Relaxed structures: F-43m CdS(110) on C2/m AlWO4(20-1)

3 cells of CdS(110) on 2 of AlWO4(20-1), with [001] along [010]; the film is strained by +1.3% and −2.6% in the plane and +1.1% along its normal. The learned potential PET-MAD placed the film on the substrate, for up to three pairs of terminations. DFT then relaxed up to 6 Å on each side of the interface, with the rest of the substrate held and the rest of the film rigid, and the same atoms of each slab alone.

The strained slab of F-43m CdS(110) alone (33 Cd and 33 S atoms), relaxed in r2SCAN+rVV10:
66
Lattice="5.7096 0 0 0 12.6005 0 0 0 34.56" pbc="T T F"
S 2.077 1.229 6.676
S 2.077 5.43 6.676
S 2.078 9.63 6.676
Cd 0.962 3.331 7.31
Cd 0.963 7.531 7.309
Cd 0.962 11.731 7.31
Cd 3.404 1.226 8.804
Cd 3.404 5.427 8.804
Cd 3.404 9.627 8.805
S 4.818 3.327 8.971
S 4.819 7.527 8.969
S 4.819 11.728 8.97
S 1.993 1.216 10.968
S 1.993 5.417 10.968
Cd 0.572 7.516 11.049
S 1.992 9.616 10.968
Cd 0.572 11.716 11.05
Cd 0.572 3.316 11.05
Cd 3.38 1.206 13.09
S 4.807 3.305 13.09
Cd 3.38 5.406 13.09
S 4.807 7.506 13.09
Cd 3.38 9.606 13.09
S 4.807 11.706 13.09
S 1.952 1.206 15.185
Cd 0.525 3.305 15.185
S 1.952 5.406 15.185
Cd 0.525 7.506 15.185
S 1.952 9.606 15.185
Cd 0.525 11.706 15.185
Cd 3.38 1.206 17.281
S 4.807 3.305 17.281
Cd 3.38 5.406 17.281
S 4.807 7.506 17.281
Cd 3.38 9.606 17.281
S 4.807 11.706 17.281
S 1.952 1.206 19.376
Cd 0.525 3.305 19.376
S 1.952 5.406 19.376
Cd 0.525 7.506 19.376
S 1.952 9.606 19.376
Cd 0.525 11.706 19.376
Cd 3.38 1.206 21.471
S 4.807 3.305 21.471
Cd 3.38 5.406 21.471
S 4.807 7.506 21.471
Cd 3.38 9.606 21.471
S 4.807 11.706 21.471
Cd 0.571 3.316 23.512
Cd 0.571 7.516 23.512
Cd 0.571 11.716 23.512
S 1.993 1.216 23.595
S 1.993 5.416 23.595
S 1.993 9.617 23.595
S 4.819 3.327 25.592
S 4.819 7.527 25.592
S 4.819 11.727 25.592
Cd 3.405 1.227 25.757
Cd 3.405 5.427 25.757
Cd 3.405 9.627 25.757
Cd 0.966 3.33 27.25
Cd 0.966 7.531 27.25
Cd 0.966 11.731 27.25
S 2.083 1.229 27.884
S 2.083 5.43 27.884
S 2.083 9.63 27.884
